Relaxed structures from a DFT study of N at the Σ13 (510)[001] symmetric tilt grain boundary in fcc Cu

They can include metastable forms and reference structures, such as a clean host or a free molecule. Learned potentials proposed many of the starting structures, and made any amorphous part.

A periodic cell (Cu204N), relaxed in r2SCAN with the first 36 atoms held:
205
Lattice="10.727 0 0 0 9.1162 0 0 0 24.288" pbc="T T T"
Cu 2.682 0.606 0
Cu 6.257 0.606 0
Cu 9.833 0.606 0
Cu 0.894 4.289 0
Cu 4.47 4.289 0
Cu 8.045 4.289 0
Cu 2.682 6.128 0
Cu 6.257 6.128 0
Cu 9.833 6.128 0
Cu 0.894 7.963 0
Cu 4.47 7.963 0
Cu 8.045 7.963 0
Cu 2.682 2.718 1.156
Cu 6.257 2.718 1.156
Cu 9.833 2.718 1.156
Cu 0.894 0.916 1.518
Cu 4.47 0.916 1.518
Cu 8.045 0.916 1.518
Cu 2.682 8.123 1.769
Cu 6.257 8.123 1.769
Cu 9.833 8.123 1.769
Cu 0.894 6.397 1.901
Cu 4.47 6.397 1.901
Cu 8.045 6.397 1.901
Cu 0.894 6.397 22.387
Cu 4.47 6.397 22.387
Cu 8.045 6.397 22.387
Cu 2.682 8.123 22.519
Cu 6.257 8.123 22.519
Cu 9.833 8.123 22.519
Cu 0.894 0.916 22.77
Cu 4.47 0.916 22.77
Cu 8.045 0.916 22.77
Cu 2.682 2.718 23.132
Cu 6.257 2.718 23.132
Cu 9.833 2.718 23.132
Cu 2.682 4.81 2.242
Cu 6.258 4.809 2.241
Cu 9.833 4.81 2.239
Cu 0.895 3.079 2.743
Cu 4.47 3.079 2.743
Cu 8.047 3.078 2.741
Cu 6.26 1.212 3.148
Cu 9.834 1.212 3.148
Cu 2.683 1.214 3.151
Cu 0.894 8.514 3.48
Cu 4.473 8.514 3.48
Cu 8.047 8.514 3.482
Cu 2.682 6.787 3.805
Cu 6.262 6.784 3.802
Cu 9.832 6.785 3.801
Cu 0.894 5.114 4.106
Cu 4.474 5.114 4.106
Cu 8.048 5.112 4.104
Cu 2.684 3.379 4.443
Cu 6.263 3.376 4.442
Cu 9.832 3.376 4.441
Cu 0.893 1.583 4.817
Cu 4.477 1.582 4.818
Cu 8.049 1.583 4.82
Cu 2.686 8.913 5.201
Cu 6.267 8.912 5.205
Cu 9.832 8.913 5.205
Cu 0.888 7.162 5.577
Cu 4.483 7.161 5.576
Cu 8.05 7.156 5.583
Cu 2.686 5.427 5.907
Cu 6.273 5.416 5.91
Cu 9.827 5.415 5.91
Cu 0.887 3.684 6.207
Cu 4.488 3.684 6.207
Cu 8.05 3.685 6.219
Cu 2.687 1.937 6.535
Cu 6.27 1.945 6.546
Cu 9.832 1.946 6.547
Cu 0.891 0.193 6.921
Cu 4.483 0.192 6.92
Cu 8.052 0.192 6.93
Cu 2.687 7.539 7.293
Cu 6.273 7.524 7.31
Cu 9.83 7.524 7.312
Cu 0.878 5.736 7.656
Cu 4.497 5.737 7.653
Cu 8.052 5.728 7.693
Cu 2.689 3.982 7.94
Cu 6.271 3.988 8.031
Cu 9.834 3.99 8.033
Cu 0.893 2.307 8.318
Cu 4.487 2.303 8.315
Cu 8.054 2.312 8.335
Cu 2.688 0.601 8.651
Cu 6.269 0.582 8.659
Cu 9.838 0.582 8.66
Cu 0.897 7.897 8.984
Cu 4.481 7.896 8.984
Cu 8.053 7.887 9
Cu 2.686 6.101 9.294
Cu 6.261 6.029 9.399
Cu 9.842 6.027 9.404
Cu 0.883 4.296 9.847
Cu 4.506 4.291 9.834
Cu 8.051 4.297 9.899
Cu 2.693 2.677 10.226
Cu 6.274 2.706 10.245
Cu 9.836 2.711 10.245
Cu 0.898 0.985 10.381
Cu 4.485 0.984 10.38
Cu 8.056 0.974 10.377
N 2.707 4.652 10.637
Cu 2.69 8.237 10.623
Cu 6.256 8.172 10.637
Cu 9.85 8.173 10.636
Cu 0.927 6.388 11.005
Cu 4.445 6.38 11.003
Cu 8.048 6.381 11
Cu 8.055 8.499 12.148
Cu 2.691 1.134 12.174
Cu 6.275 1.137 12.151
Cu 9.835 1.137 12.15
Cu 0.863 2.944 12.193
Cu 4.519 2.943 12.189
Cu 8.057 2.97 12.151
Cu 6.299 4.816 12.196
Cu 9.815 4.821 12.169
Cu 0.898 8.496 12.156
Cu 4.484 8.495 12.155
Cu 2.685 4.809 12.565
Cu 0.837 6.406 13.335
Cu 4.542 6.409 13.336
Cu 8.06 6.4 13.318
Cu 2.691 8.168 13.671
Cu 6.278 8.204 13.685
Cu 9.832 8.204 13.686
Cu 0.897 0.973 13.933
Cu 4.484 0.974 13.931
Cu 8.054 0.975 13.929
Cu 2.691 2.687 14.097
Cu 6.276 2.705 14.063
Cu 9.833 2.703 14.065
Cu 0.888 4.298 14.422
Cu 4.494 4.299 14.42
Cu 8.057 4.302 14.403
Cu 2.689 6.021 14.89
Cu 6.291 6.036 14.932
Cu 9.82 6.037 14.936
Cu 0.9 7.9 15.321
Cu 4.482 7.901 15.32
Cu 8.054 7.896 15.328
Cu 2.69 0.582 15.645
Cu 6.268 0.594 15.653
Cu 9.838 0.594 15.654
Cu 0.899 2.316 15.974
Cu 4.479 2.315 15.973
Cu 8.052 2.322 15.966
Cu 2.69 3.991 16.281
Cu 6.267 3.988 16.276
Cu 9.84 3.987 16.276
Cu 0.901 5.73 16.611
Cu 4.478 5.73 16.609
Cu 8.053 5.723 16.63
Cu 2.69 7.513 16.978
Cu 6.264 7.525 16.993
Cu 9.841 7.526 16.995
Cu 0.902 0.195 17.375
Cu 4.474 0.194 17.376
Cu 8.05 0.199 17.379
Cu 2.687 1.945 17.747
Cu 6.264 1.948 17.755
Cu 9.836 1.947 17.755
Cu 0.899 3.688 18.08
Cu 4.474 3.688 18.08
Cu 8.05 3.684 18.086
Cu 2.688 5.417 18.377
Cu 6.26 5.416 18.38
Cu 9.841 5.417 18.38
Cu 0.901 7.156 18.709
Cu 4.473 7.155 18.709
Cu 8.049 7.157 18.712
Cu 2.685 8.908 19.084
Cu 6.259 8.912 19.09
Cu 9.839 8.911 19.09
Cu 0.898 1.585 19.474
Cu 4.471 1.586 19.474
Cu 8.047 1.584 19.48
Cu 2.685 3.378 19.847
Cu 6.259 3.378 19.85
Cu 9.837 3.379 19.85
Cu 0.898 5.115 20.185
Cu 4.471 5.114 20.185
Cu 8.047 5.115 20.184
Cu 2.685 6.784 20.486
Cu 6.259 6.783 20.487
Cu 9.836 6.784 20.486
Cu 0.897 8.512 20.809
Cu 4.471 8.513 20.808
Cu 8.047 8.513 20.808
Cu 2.683 1.21 21.14
Cu 6.257 1.212 21.142
Cu 9.835 1.212 21.142
Cu 0.896 3.08 21.549
Cu 4.47 3.08 21.549
Cu 8.045 3.08 21.548
Cu 2.681 4.81 22.05
Cu 9.833 4.81 22.049
Cu 6.256 4.81 22.05

A periodic cell (Cu204N), relaxed in r2SCAN with the first 36 atoms held:
205
Lattice="10.727 0 0 0 9.1162 0 0 0 24.288" pbc="T T T"
Cu 2.682 0.606 0
Cu 6.257 0.606 0
Cu 9.833 0.606 0
Cu 0.894 4.289 0
Cu 4.47 4.289 0
Cu 8.045 4.289 0
Cu 2.682 6.128 0
Cu 6.257 6.128 0
Cu 9.833 6.128 0
Cu 0.894 7.963 0
Cu 4.47 7.963 0
Cu 8.045 7.963 0
Cu 2.682 2.718 1.156
Cu 6.257 2.718 1.156
Cu 9.833 2.718 1.156
Cu 0.894 0.916 1.518
Cu 4.47 0.916 1.518
Cu 8.045 0.916 1.518
Cu 2.682 8.123 1.769
Cu 6.257 8.123 1.769
Cu 9.833 8.123 1.769
Cu 0.894 6.397 1.901
Cu 4.47 6.397 1.901
Cu 8.045 6.397 1.901
Cu 0.894 6.397 22.387
Cu 4.47 6.397 22.387
Cu 8.045 6.397 22.387
Cu 2.682 8.123 22.519
Cu 6.257 8.123 22.519
Cu 9.833 8.123 22.519
Cu 0.894 0.916 22.77
Cu 4.47 0.916 22.77
Cu 8.045 0.916 22.77
Cu 2.682 2.718 23.132
Cu 6.257 2.718 23.132
Cu 9.833 2.718 23.132
Cu 2.682 4.81 2.239
Cu 6.257 4.811 2.239
Cu 9.834 4.811 2.237
Cu 0.896 3.079 2.741
Cu 4.469 3.08 2.742
Cu 8.047 3.082 2.737
Cu 2.682 1.213 3.148
Cu 6.256 1.214 3.149
Cu 9.836 1.214 3.148
Cu 0.896 8.515 3.483
Cu 4.469 8.515 3.482
Cu 8.047 8.514 3.48
Cu 2.683 6.786 3.802
Cu 6.257 6.786 3.803
Cu 9.837 6.786 3.802
Cu 0.897 5.116 4.102
Cu 4.47 5.116 4.102
Cu 8.048 5.116 4.103
Cu 2.683 3.379 4.444
Cu 6.26 3.381 4.437
Cu 9.836 3.381 4.436
Cu 0.899 1.586 4.819
Cu 4.468 1.586 4.818
Cu 8.049 1.587 4.813
Cu 2.684 8.913 5.205
Cu 6.259 8.916 5.199
Cu 9.839 8.915 5.2
Cu 0.902 7.157 5.582
Cu 4.469 7.156 5.58
Cu 8.05 7.161 5.574
Cu 2.684 5.417 5.912
Cu 6.259 5.419 5.907
Cu 9.841 5.42 5.908
Cu 0.898 3.692 6.209
Cu 4.474 3.69 6.208
Cu 8.05 3.687 6.203
Cu 2.686 1.949 6.544
Cu 6.26 1.953 6.534
Cu 9.841 1.953 6.536
Cu 0.902 0.196 6.919
Cu 4.471 0.195 6.918
Cu 8.051 0.202 6.91
Cu 2.688 7.524 7.31
Cu 6.26 7.531 7.289
Cu 9.842 7.529 7.296
Cu 0.9 5.738 7.684
Cu 4.473 5.736 7.676
Cu 8.052 5.732 7.657
Cu 2.687 3.995 8.015
Cu 6.273 3.993 8.009
Cu 9.83 3.994 8.011
Cu 0.899 2.317 8.323
Cu 4.478 2.316 8.322
Cu 8.052 2.322 8.321
Cu 6.267 0.596 8.63
Cu 9.838 0.595 8.632
Cu 2.688 0.584 8.661
Cu 0.902 7.899 8.98
Cu 4.476 7.898 8.978
Cu 8.052 7.902 8.959
Cu 6.286 6.054 9.348
Cu 2.694 6.029 9.408
Cu 9.81 6.048 9.366
Cu 0.859 4.319 9.831
Cu 4.521 4.318 9.827
Cu 8.046 4.314 9.887
Cu 2.693 2.71 10.186
Cu 6.286 2.699 10.222
Cu 9.818 2.705 10.224
Cu 0.88 0.963 10.358
Cu 4.5 0.962 10.359
Cu 8.055 0.973 10.357
Cu 6.278 8.214 10.607
Cu 9.827 8.207 10.608
Cu 2.692 8.165 10.653
Cu 0.842 6.402 10.965
Cu 4.551 6.398 10.971
Cu 8.034 6.418 10.978
Cu 2.695 5.021 11.982
Cu 8.055 2.959 12.148
Cu 9.741 4.851 12.086
Cu 0.879 8.493 12.149
Cu 8.056 8.51 12.15
Cu 2.69 1.095 12.152
Cu 6.286 1.143 12.152
Cu 9.826 1.146 12.151
Cu 0.757 3.048 12.156
Cu 4.623 3.037 12.151
N 2.689 3.072 12.164
Cu 6.364 4.846 12.18
Cu 4.503 8.494 12.152
Cu 0.873 6.361 13.294
Cu 4.502 6.369 13.301
Cu 8.069 6.409 13.308
Cu 2.689 8.162 13.644
Cu 6.278 8.192 13.681
Cu 9.837 8.194 13.682
Cu 0.88 0.957 13.942
Cu 4.503 0.958 13.941
Cu 8.056 0.965 13.941
Cu 2.691 2.7 14.122
Cu 6.292 2.701 14.072
Cu 9.819 2.7 14.075
Cu 8.057 4.312 14.406
Cu 0.861 4.307 14.484
Cu 4.525 4.309 14.477
Cu 2.689 6.022 14.897
Cu 6.281 6.039 14.913
Cu 9.836 6.04 14.923
Cu 0.907 7.878 15.304
Cu 4.475 7.881 15.303
Cu 8.056 7.888 15.326
Cu 2.69 0.574 15.635
Cu 6.269 0.584 15.656
Cu 9.838 0.583 15.659
Cu 0.899 2.309 15.978
Cu 4.48 2.31 15.977
Cu 8.053 2.318 15.971
Cu 2.691 3.989 16.286
Cu 6.277 3.989 16.286
Cu 9.83 3.988 16.288
Cu 0.903 5.729 16.62
Cu 4.479 5.729 16.614
Cu 8.053 5.728 16.623
Cu 2.691 7.517 16.984
Cu 6.262 7.519 16.988
Cu 9.844 7.521 16.992
Cu 0.903 0.184 17.369
Cu 4.474 0.185 17.369
Cu 8.051 0.194 17.377
Cu 2.688 1.939 17.749
Cu 6.262 1.945 17.755
Cu 9.84 1.944 17.755
Cu 0.898 3.685 18.089
Cu 4.477 3.686 18.089
Cu 8.051 3.683 18.09
Cu 2.689 5.413 18.382
Cu 6.262 5.415 18.382
Cu 9.839 5.415 18.384
Cu 0.902 7.152 18.71
Cu 4.473 7.152 18.709
Cu 8.049 7.156 18.711
Cu 2.687 8.906 19.086
Cu 6.261 8.908 19.087
Cu 9.838 8.908 19.088
Cu 0.898 1.579 19.471
Cu 4.471 1.579 19.471
Cu 8.048 1.582 19.477
Cu 2.685 3.375 19.846
Cu 6.26 3.376 19.854
Cu 9.836 3.377 19.854
Cu 0.897 5.113 20.189
Cu 4.472 5.113 20.189
Cu 8.046 5.114 20.187
Cu 2.685 6.782 20.489
Cu 6.259 6.783 20.488
Cu 9.836 6.783 20.487
Cu 0.897 8.511 20.807
Cu 4.471 8.511 20.807
Cu 8.047 8.512 20.809
Cu 2.684 1.21 21.14
Cu 6.258 1.21 21.14
Cu 9.835 1.211 21.14
Cu 0.896 3.077 21.546
Cu 4.469 3.077 21.547
Cu 8.045 3.079 21.55
Cu 2.681 4.809 22.05
Cu 6.256 4.81 22.052
Cu 9.833 4.81 22.051

A periodic cell (Cu204N), relaxed in r2SCAN with the first 36 atoms held:
205
Lattice="10.727 0 0 0 9.1162 0 0 0 24.288" pbc="T T T"
Cu 2.682 0.606 0
Cu 6.257 0.606 0
Cu 9.833 0.606 0
Cu 0.894 4.289 0
Cu 4.47 4.289 0
Cu 8.045 4.289 0
Cu 2.682 6.128 0
Cu 6.257 6.128 0
Cu 9.833 6.128 0
Cu 0.894 7.963 0
Cu 4.47 7.963 0
Cu 8.045 7.963 0
Cu 2.682 2.718 1.156
Cu 6.257 2.718 1.156
Cu 9.833 2.718 1.156
Cu 0.894 0.916 1.518
Cu 4.47 0.916 1.518
Cu 8.045 0.916 1.518
Cu 2.682 8.123 1.769
Cu 6.257 8.123 1.769
Cu 9.833 8.123 1.769
Cu 0.894 6.397 1.901
Cu 4.47 6.397 1.901
Cu 8.045 6.397 1.901
Cu 0.894 6.397 22.387
Cu 4.47 6.397 22.387
Cu 8.045 6.397 22.387
Cu 2.682 8.123 22.519
Cu 6.257 8.123 22.519
Cu 9.833 8.123 22.519
Cu 0.894 0.916 22.77
Cu 4.47 0.916 22.77
Cu 8.045 0.916 22.77
Cu 2.682 2.718 23.132
Cu 6.257 2.718 23.132
Cu 9.833 2.718 23.132
Cu 2.681 4.809 2.239
Cu 6.257 4.808 2.235
Cu 9.832 4.807 2.239
Cu 0.895 3.074 2.744
Cu 4.468 3.075 2.739
Cu 8.047 3.074 2.74
Cu 6.256 1.206 3.145
Cu 9.832 1.21 3.148
Cu 2.683 1.211 3.15
Cu 0.896 8.515 3.475
Cu 4.471 8.51 3.479
Cu 8.042 8.51 3.477
Cu 2.686 6.782 3.797
Cu 6.254 6.782 3.797
Cu 9.83 6.782 3.791
Cu 0.895 5.109 4.101
Cu 4.474 5.109 4.101
Cu 8.038 5.11 4.094
Cu 2.687 3.373 4.44
Cu 6.255 3.368 4.431
Cu 9.833 3.369 4.441
Cu 0.896 1.572 4.822
Cu 4.475 1.573 4.819
Cu 8.036 1.57 4.815
Cu 2.691 8.903 5.2
Cu 6.255 8.905 5.205
Cu 9.83 8.902 5.193
Cu 0.898 7.158 5.554
Cu 4.48 7.154 5.582
Cu 8.036 7.154 5.572
Cu 2.699 5.417 5.899
Cu 6.258 5.413 5.903
Cu 9.816 5.419 5.882
Cu 0.895 3.679 6.196
Cu 4.486 3.676 6.202
Cu 8.03 3.671 6.188
Cu 2.693 1.93 6.533
Cu 9.821 1.917 6.526
Cu 6.254 1.932 6.55
Cu 0.902 0.162 6.92
Cu 4.474 0.183 6.934
Cu 8.038 0.176 6.926
Cu 2.694 7.524 7.301
Cu 6.259 7.517 7.318
Cu 9.829 7.526 7.283
Cu 0.89 5.752 7.6
Cu 4.497 5.719 7.68
Cu 8.029 5.731 7.663
Cu 9.784 3.977 7.942
Cu 2.703 3.978 7.965
Cu 6.281 3.98 8.009
Cu 0.883 2.262 8.27
Cu 4.473 2.319 8.332
Cu 8.042 2.286 8.319
Cu 9.839 0.547 8.649
Cu 2.689 0.596 8.663
Cu 6.25 0.574 8.668
Cu 0.908 7.857 9.004
Cu 4.477 7.88 9.004
Cu 8.052 7.875 8.999
Cu 2.703 6.037 9.326
Cu 9.828 6.06 9.324
Cu 6.284 6.023 9.419
Cu 0.773 4.294 9.579
Cu 4.548 4.296 9.852
Cu 8.075 4.287 9.861
Cu 9.82 2.638 10.178
Cu 6.293 2.689 10.233
Cu 2.664 2.81 10.273
Cu 8.06 0.947 10.371
Cu 0.915 0.96 10.367
Cu 4.445 1.02 10.386
Cu 9.863 8.144 10.642
Cu 2.694 8.176 10.628
Cu 6.27 8.178 10.638
Cu 0.919 6.241 11.037
Cu 4.465 6.374 11.008
Cu 8.113 6.354 11.012
N 1.724 4.399 11.184
Cu 6.286 4.802 12.021
Cu 6.282 1.136 12.142
Cu 9.853 1.133 12.145
Cu 8.072 2.966 12.136
Cu 0.912 8.458 12.137
Cu 4.486 8.51 12.143
Cu 8.061 8.489 12.148
Cu 2.683 1.14 12.156
Cu 0.832 3.007 12.206
Cu 4.534 2.954 12.163
Cu 9.726 4.854 12.502
Cu 2.873 4.868 12.597
Cu 4.613 6.431 13.343
Cu 7.96 6.412 13.333
Cu 0.892 6.433 13.389
Cu 2.711 8.19 13.676
Cu 6.276 8.238 13.697
Cu 9.838 8.185 13.676
Cu 0.903 0.978 13.906
Cu 4.486 0.982 13.926
Cu 8.065 0.972 13.925
Cu 2.707 2.693 14.106
Cu 6.282 2.688 14.065
Cu 9.836 2.704 14.077
Cu 4.529 4.311 14.436
Cu 8.03 4.303 14.423
Cu 0.9 4.311 14.47
Cu 2.742 6.044 14.914
Cu 9.803 6.036 14.915
Cu 6.288 6.068 15.004
Cu 0.911 7.92 15.329
Cu 4.493 7.915 15.34
Cu 8.057 7.909 15.337
Cu 2.695 0.592 15.646
Cu 9.846 0.591 15.647
Cu 6.273 0.606 15.667
Cu 0.906 2.312 15.969
Cu 4.486 2.32 15.976
Cu 8.061 2.317 15.97
Cu 2.699 3.998 16.284
Cu 6.276 3.985 16.285
Cu 9.839 3.992 16.285
Cu 0.907 5.745 16.6
Cu 4.487 5.736 16.645
Cu 8.066 5.732 16.647
Cu 2.696 7.527 16.992
Cu 6.271 7.545 17.022
Cu 9.847 7.529 16.993
Cu 0.905 0.201 17.38
Cu 4.476 0.206 17.387
Cu 8.06 0.204 17.387
Cu 2.69 1.952 17.752
Cu 6.27 1.952 17.766
Cu 9.844 1.95 17.753
Cu 0.902 3.693 18.075
Cu 4.478 3.688 18.088
Cu 8.056 3.686 18.091
Cu 2.687 5.421 18.38
Cu 6.269 5.419 18.389
Cu 9.852 5.421 18.383
Cu 0.904 7.16 18.709
Cu 4.474 7.164 18.722
Cu 8.059 7.163 18.721
Cu 2.686 8.915 19.094
Cu 6.264 8.919 19.101
Cu 9.844 8.915 19.093
Cu 0.9 1.591 19.477
Cu 4.473 1.591 19.483
Cu 8.055 1.588 19.484
Cu 2.684 3.382 19.849
Cu 6.261 3.382 19.856
Cu 9.841 3.382 19.852
Cu 0.901 5.117 20.186
Cu 4.471 5.117 20.186
Cu 8.054 5.117 20.187
Cu 2.685 6.785 20.489
Cu 6.263 6.785 20.49
Cu 9.841 6.785 20.489
Cu 0.898 8.514 20.811
Cu 4.472 8.516 20.813
Cu 8.051 8.515 20.812
Cu 2.683 1.214 21.144
Cu 6.259 1.216 21.145
Cu 9.838 1.214 21.145
Cu 0.896 3.084 21.552
Cu 4.469 3.083 21.551
Cu 8.047 3.083 21.551
Cu 2.682 4.811 22.053
Cu 6.257 4.811 22.052
Cu 9.834 4.811 22.052

A periodic cell (Cu204N), relaxed in r2SCAN with the first 36 atoms held:
205
Lattice="10.727 0 0 0 9.1162 0 0 0 24.288" pbc="T T T"
Cu 2.682 0.606 0
Cu 6.257 0.606 0
Cu 9.833 0.606 0
Cu 0.894 4.289 0
Cu 4.47 4.289 0
Cu 8.045 4.289 0
Cu 2.682 6.128 0
Cu 6.257 6.128 0
Cu 9.833 6.128 0
Cu 0.894 7.963 0
Cu 4.47 7.963 0
Cu 8.045 7.963 0
Cu 2.682 2.718 1.156
Cu 6.257 2.718 1.156
Cu 9.833 2.718 1.156
Cu 0.894 0.916 1.518
Cu 4.47 0.916 1.518
Cu 8.045 0.916 1.518
Cu 2.682 8.123 1.769
Cu 6.257 8.123 1.769
Cu 9.833 8.123 1.769
Cu 0.894 6.397 1.901
Cu 4.47 6.397 1.901
Cu 8.045 6.397 1.901
Cu 0.894 6.397 22.387
Cu 4.47 6.397 22.387
Cu 8.045 6.397 22.387
Cu 2.682 8.123 22.519
Cu 6.257 8.123 22.519
Cu 9.833 8.123 22.519
Cu 0.894 0.916 22.77
Cu 4.47 0.916 22.77
Cu 8.045 0.916 22.77
Cu 2.682 2.718 23.132
Cu 6.257 2.718 23.132
Cu 9.833 2.718 23.132
Cu 2.681 4.811 2.244
Cu 6.257 4.811 2.243
Cu 9.834 4.811 2.243
Cu 0.895 3.081 2.743
Cu 4.47 3.08 2.743
Cu 8.047 3.08 2.741
Cu 2.684 1.216 3.151
Cu 6.259 1.213 3.151
Cu 9.833 1.213 3.151
Cu 0.894 8.514 3.483
Cu 4.472 8.514 3.485
Cu 8.046 8.513 3.485
Cu 2.682 6.786 3.806
Cu 6.26 6.785 3.807
Cu 9.833 6.786 3.805
Cu 0.894 5.117 4.109
Cu 4.471 5.117 4.109
Cu 8.047 5.116 4.109
Cu 2.684 3.38 4.447
Cu 6.26 3.381 4.441
Cu 9.835 3.381 4.442
Cu 0.896 1.586 4.821
Cu 4.473 1.586 4.822
Cu 8.048 1.586 4.822
Cu 2.683 8.918 5.202
Cu 6.262 8.913 5.209
Cu 9.835 8.914 5.208
Cu 0.894 7.157 5.584
Cu 4.476 7.157 5.585
Cu 8.049 7.157 5.59
Cu 2.686 5.42 5.919
Cu 6.267 5.419 5.919
Cu 9.831 5.418 5.918
Cu 0.897 3.69 6.21
Cu 4.476 3.69 6.211
Cu 8.049 3.691 6.214
Cu 6.264 1.954 6.545
Cu 9.835 1.954 6.545
Cu 2.687 1.947 6.55
Cu 0.896 0.198 6.923
Cu 4.476 0.197 6.924
Cu 8.05 0.196 6.924
Cu 2.688 7.539 7.291
Cu 6.263 7.522 7.314
Cu 9.837 7.522 7.313
Cu 0.886 5.729 7.678
Cu 4.491 5.728 7.679
Cu 8.05 5.73 7.707
Cu 2.688 3.986 8.02
Cu 6.268 3.995 8.023
Cu 9.835 3.995 8.023
Cu 0.897 2.322 8.322
Cu 4.479 2.321 8.321
Cu 8.052 2.325 8.33
Cu 6.268 0.595 8.646
Cu 9.835 0.595 8.645
Cu 2.688 0.589 8.667
Cu 0.903 7.902 8.982
Cu 4.474 7.901 8.982
Cu 8.052 7.892 8.98
Cu 2.688 6.052 9.301
Cu 6.245 6.023 9.419
Cu 9.861 6.027 9.417
Cu 0.9 4.293 9.879
Cu 4.478 4.29 9.88
Cu 8.055 4.305 9.892
Cu 2.688 2.713 10.238
Cu 6.274 2.713 10.234
Cu 9.833 2.71 10.232
Cu 0.894 0.993 10.361
Cu 4.486 0.996 10.361
Cu 8.053 0.979 10.366
Cu 6.272 8.189 10.615
Cu 9.834 8.191 10.614
Cu 2.69 8.213 10.651
Cu 0.937 6.398 10.976
Cu 4.441 6.396 10.974
Cu 8.054 6.395 10.985
Cu 2.69 1.177 12.148
Cu 6.291 1.156 12.148
Cu 9.818 1.155 12.146
Cu 0.87 2.958 12.144
Cu 4.511 2.959 12.145
Cu 8.058 2.992 12.147
Cu 6.271 4.828 12.105
Cu 9.84 4.834 12.132
N 2.708 6.686 12.146
Cu 8.054 8.502 12.148
Cu 0.852 8.564 12.148
Cu 4.529 8.565 12.149
Cu 2.687 4.675 12.169
Cu 0.938 6.401 13.317
Cu 4.453 6.396 13.317
Cu 8.051 6.39 13.301
Cu 2.691 8.213 13.646
Cu 6.274 8.19 13.681
Cu 9.834 8.188 13.679
Cu 0.892 0.992 13.934
Cu 4.489 0.995 13.933
Cu 8.054 0.979 13.928
Cu 2.69 2.71 14.056
Cu 6.275 2.717 14.055
Cu 9.835 2.713 14.057
Cu 0.904 4.294 14.41
Cu 4.476 4.292 14.416
Cu 8.056 4.305 14.397
Cu 6.25 6.025 14.878
Cu 9.859 6.025 14.873
Cu 2.691 6.046 14.987
Cu 0.902 7.9 15.31
Cu 4.478 7.902 15.31
Cu 8.054 7.89 15.311
Cu 2.69 0.589 15.625
Cu 6.271 0.596 15.646
Cu 9.835 0.595 15.646
Cu 0.896 2.322 15.97
Cu 4.481 2.321 15.972
Cu 8.053 2.328 15.961
Cu 2.689 3.984 16.274
Cu 6.268 3.993 16.269
Cu 9.838 3.994 16.267
Cu 0.887 5.728 16.612
Cu 4.491 5.729 16.613
Cu 8.054 5.729 16.585
Cu 2.688 7.538 16.995
Cu 6.267 7.523 16.977
Cu 9.839 7.522 16.976
Cu 0.898 0.198 17.366
Cu 4.478 0.198 17.368
Cu 8.051 0.197 17.366
Cu 2.687 1.945 17.742
Cu 6.266 1.952 17.749
Cu 9.836 1.952 17.747
Cu 0.897 3.688 18.081
Cu 4.476 3.688 18.081
Cu 8.05 3.69 18.079
Cu 2.687 5.42 18.368
Cu 6.269 5.42 18.37
Cu 9.832 5.419 18.369
Cu 0.895 7.159 18.705
Cu 4.477 7.159 18.705
Cu 8.05 7.158 18.698
Cu 2.686 8.915 19.087
Cu 6.262 8.911 19.083
Cu 9.836 8.912 19.082
Cu 0.895 1.584 19.47
Cu 4.473 1.585 19.47
Cu 8.048 1.585 19.47
Cu 2.684 3.379 19.842
Cu 6.26 3.381 19.847
Cu 9.835 3.379 19.848
Cu 0.895 5.117 20.18
Cu 4.472 5.117 20.179
Cu 8.047 5.117 20.18
Cu 2.685 6.786 20.482
Cu 6.261 6.784 20.484
Cu 9.834 6.785 20.482
Cu 0.895 8.513 20.806
Cu 4.472 8.514 20.806
Cu 8.047 8.513 20.805
Cu 2.683 1.214 21.139
Cu 6.259 1.213 21.138
Cu 9.834 1.212 21.139
Cu 0.895 3.08 21.545
Cu 4.471 3.08 21.545
Cu 8.045 3.08 21.546
Cu 2.682 4.81 22.044
Cu 6.257 4.81 22.047
Cu 9.832 4.81 22.047
